Relaxed structures: Cd4FeOSe4

Films of Cd4FeOSe4 with (100) faces were cut to different thicknesses. Each has the bulk's composition, and bare surfaces. Indices refer to the conventional cell of the ordered crystal (I-4). The in-plane lattice was held at the bulk's, and all atoms relaxed.

Cd4FeOSe4 (I-4), spin-polarized, relaxed in r2SCAN:
{"group": "I-4", "cell": {"a": 9.121, "c": 5.91}, "sites": [["Cd", "8g", 0.0872, 0.3194, 0.539], ["Fe", "2a", 0, 0, 0], ["O", "2d", 0, 0.5, 0.75], ["Se", "8g", 0.0942, 0.8012, 0.2369]]}

Cd4FeOSe4 (I-4), spin-polarized, relaxed in PBEsol:
{"group": "I-4", "cell": {"a": 9.071, "c": 5.804}, "sites": [["Cd", "8g", 0.0862, 0.3181, 0.5383], ["Fe", "2a", 0, 0, 0], ["O", "2d", 0, 0.5, 0.75], ["Se", "8g", 0.0932, 0.8037, 0.2312]]}

The (100) surface of Cd4FeOSe4 (I-4), 4.5 Å film, spin-polarized, relaxed in r2SCAN:
10
Lattice="5.9091 0 0 0 9.1211 0 0 0 16.5629" pbc="T T F"
Se 4.188 3.262 6.656
Se 1.746 6.169 6.893
Cd 2.897 1.331 7.879
O 4.751 0 8.281
Cd 5.794 1.918 8.261
Fe 2.931 4.561 8.281
Cd 5.794 7.203 8.302
Cd 2.897 7.791 8.684
Se 1.746 2.952 9.67
Se 4.188 5.859 9.907

The (100) surface of Cd4FeOSe4 (I-4), 4.5 Å film, spin-polarized, relaxed in PBEsol:
10
Lattice="5.8043 0 0 0 9.0711 0 0 0 16.5629" pbc="T T F"
Se 4.092 3.244 6.672
Se 1.687 6.057 6.868
Cd 2.848 1.359 8.001
Cd 5.728 1.915 8.219
O 4.686 0 8.281
Fe 2.881 4.536 8.281
Cd 5.728 7.156 8.344
Cd 2.848 7.712 8.562
Se 1.687 3.014 9.695
Se 4.092 5.827 9.89

The (100) surface of Cd4FeOSe4 (I-4), 9.1 Å film, spin-polarized, relaxed in r2SCAN:
20
Lattice="5.9091 0 0 0 9.1211 0 0 0 21.099" pbc="T T F"
Se 4.289 3.551 6.17
Se 1.397 6.354 7.089
Cd 5.241 1.879 7.763
Fe 2.88 4.419 7.808
Cd 3.232 7.817 7.776
O 4.57 9.103 8.676
Se 1.669 2.514 8.928
Cd 0.169 7.442 9.196
Se 4.351 5.431 9.739
Cd 3.226 0.811 10.333
Cd 0.271 3.75 10.766
Se 1.397 8.251 11.36
Cd 3.123 6.24 11.903
Se 4.623 2.046 12.171
O 1.616 4.579 12.423
Fe 5.834 0.142 13.291
Cd 2.286 2.682 13.336
Cd 0.277 5.865 13.323
Se 4.351 7.328 14.01
Se 1.335 1.01 14.929

The (100) surface of Cd4FeOSe4 (I-4), 9.1 Å film, spin-polarized, relaxed in PBEsol:
20
Lattice="5.8043 0 0 0 9.0711 0 0 0 21.099" pbc="T T F"
Se 4.305 3.751 6.334
Se 1.338 6.196 7.082
Cd 5.138 1.901 7.805
Cd 3.129 7.732 7.776
Fe 2.835 4.472 7.931
O 4.485 9.055 8.615
Se 1.683 2.567 8.93
Cd 0.148 7.378 9.146
Se 4.235 5.403 9.785
Cd 3.177 0.792 10.3
Cd 0.275 3.744 10.799
Se 1.332 8.203 11.314
Cd 3.05 6.229 11.953
Se 4.585 1.969 12.169
O 1.583 4.551 12.484
Fe 5.737 0.063 13.168
Cd 2.236 2.635 13.294
Cd 0.227 5.874 13.323
Se 4.24 7.411 14.017
Se 1.403 0.785 14.765

The (100) surface of Cd4FeOSe4 (I-4), 13.6 Å film, spin-polarized, relaxed in r2SCAN:
30
Lattice="5.9091 0 0 0 9.1211 0 0 0 25.6352" pbc="T T F"
Se 4.159 3.495 6.162
Se 1.372 6.359 7.002
Cd 3.151 7.911 7.647
Cd 5.317 1.982 7.782
Fe 2.878 4.488 7.835
O 4.543 0.017 8.539
Se 1.593 2.732 9.074
Cd 0.012 7.367 9.067
Se 4.303 5.379 9.82
Cd 3.213 0.921 10.155
Se 1.494 8.234 11.047
Cd 0.289 3.886 11.094
Cd 2.846 6.104 11.918
Se 4.659 1.928 12.07
Fe 0.055 0 12.818
O 1.536 4.561 12.818
Se 4.659 7.193 13.565
Cd 2.846 3.017 13.717
Cd 0.289 5.235 14.541
Se 1.494 0.888 14.589
Cd 3.213 8.2 15.48
Se 4.303 3.742 15.816
Cd 0.012 1.754 16.569
Se 1.593 6.389 16.561
O 4.543 9.104 17.096
Fe 2.878 4.633 17.8
Cd 5.317 7.139 17.853
Cd 3.151 1.21 17.989
Se 1.372 2.762 18.633
Se 4.159 5.626 19.473

The (100) surface of Cd4FeOSe4 (I-4), 13.6 Å film, spin-polarized, relaxed in PBEsol:
30
Lattice="5.8043 0 0 0 9.0711 0 0 0 25.6352" pbc="T T F"
Se 4.186 3.678 6.305
Se 1.321 6.183 7.053
Cd 3.092 7.749 7.713
Cd 5.18 1.951 7.827
Fe 2.83 4.483 7.964
O 4.469 9.057 8.521
Se 1.594 2.711 9.068
Cd 0.036 7.3 9.093
Se 4.196 5.345 9.854
Cd 3.152 0.859 10.16
Cd 0.282 3.839 11.094
Se 1.431 8.183 11.099
Cd 2.792 6.085 11.973
Se 4.584 1.875 12.063
Fe 0.039 0 12.818
O 1.479 4.536 12.818
Se 4.584 7.196 13.572
Cd 2.792 2.986 13.662
Se 1.431 0.888 14.536
Cd 0.282 5.232 14.542
Cd 3.152 8.212 15.475
Se 4.196 3.726 15.782
Cd 0.036 1.771 16.542
Se 1.594 6.36 16.567
O 4.469 0.014 17.114
Fe 2.83 4.588 17.671
Cd 5.18 7.12 17.808
Cd 3.092 1.322 17.923
Se 1.321 2.888 18.583
Se 4.186 5.393 19.331

The (100) surface of Cd4FeOSe4 (I-4), 18.1 Å film, spin-polarized, relaxed in r2SCAN:
40
Lattice="5.9091 0 0 0 9.1211 0 0 0 30.1713" pbc="T T F"
Se 4.164 3.502 6.167
Se 1.35 6.324 7.007
Cd 3.14 7.868 7.631
Cd 5.292 1.949 7.77
Fe 2.857 4.454 7.842
O 4.531 9.102 8.517
Se 1.576 2.685 9.06
Cd 0.005 7.35 9.07
Se 4.288 5.37 9.822
Cd 3.193 0.865 10.138
Cd 0.258 3.857 11.057
Se 1.475 8.198 11.067
Cd 2.882 6.112 11.946
Se 4.616 1.901 12.045
Fe 0.047 0.003 12.832
O 1.514 4.563 12.755
Cd 2.719 2.93 13.636
Se 4.55 7.304 13.652
Cd 0.305 5.385 14.417
Se 1.464 0.832 14.633
Se 4.419 3.729 15.538
Cd 3.26 8.297 15.754
Cd 5.674 1.631 16.536
Se 1.595 6.377 16.519
Fe 3.002 4.558 17.339
O 4.469 9.119 17.417
Se 1.662 2.659 18.126
Cd 5.837 7.569 18.225
Cd 3.213 0.704 19.114
Se 4.429 5.483 19.104
Cd 0.239 3.696 20.033
Se 1.334 8.312 20.349
Se 4.531 1.875 21.111
Cd 2.96 6.331 21.101
O 1.576 4.58 21.654
Fe 5.811 0.106 22.33
Cd 2.337 2.612 22.401
Cd 0.186 5.813 22.54
Se 4.304 7.358 23.164
Se 1.209 1.059 24.004

The (100) surface of Cd4FeOSe4 (I-4), 18.1 Å film, spin-polarized, relaxed in PBEsol:
40
Lattice="5.8043 0 0 0 9.0711 0 0 0 30.1713" pbc="T T F"
Se 4.171 3.697 6.32
Se 1.301 6.178 7.055
Cd 3.079 7.741 7.701
Cd 5.162 1.951 7.826
Fe 2.814 4.493 7.985
O 4.456 9.05 8.506
Se 1.585 2.693 9.057
Cd 0.026 7.305 9.091
Se 4.187 5.36 9.872
Cd 3.138 0.835 10.155
Cd 0.261 3.824 11.065
Se 1.409 8.173 11.109
Cd 2.82 6.11 12.007
Se 4.562 1.867 12.052
Fe 0.035 0.008 12.841
O 1.482 4.535 12.763
Cd 2.676 2.9 13.628
Se 4.499 7.299 13.667
Cd 0.278 5.332 14.427
Se 1.394 0.823 14.611
Se 4.297 3.712 15.561
Cd 3.18 8.274 15.745
Cd 5.579 1.636 16.543
Se 1.597 6.308 16.505
Fe 2.937 4.527 17.33
O 4.385 0.001 17.409
Se 1.659 2.668 18.119
Cd 5.722 7.496 18.165
Cd 3.164 0.711 19.106
Se 4.312 5.434 19.062
Cd 0.236 3.701 20.016
Se 1.285 8.247 20.299
Se 4.487 1.843 21.114
Cd 2.929 6.301 21.08
O 1.554 4.557 21.665
Fe 5.716 0.042 22.186
Cd 2.26 2.585 22.346
Cd 0.176 5.865 22.471
Se 4.203 7.429 23.117
Se 1.269 0.839 23.851
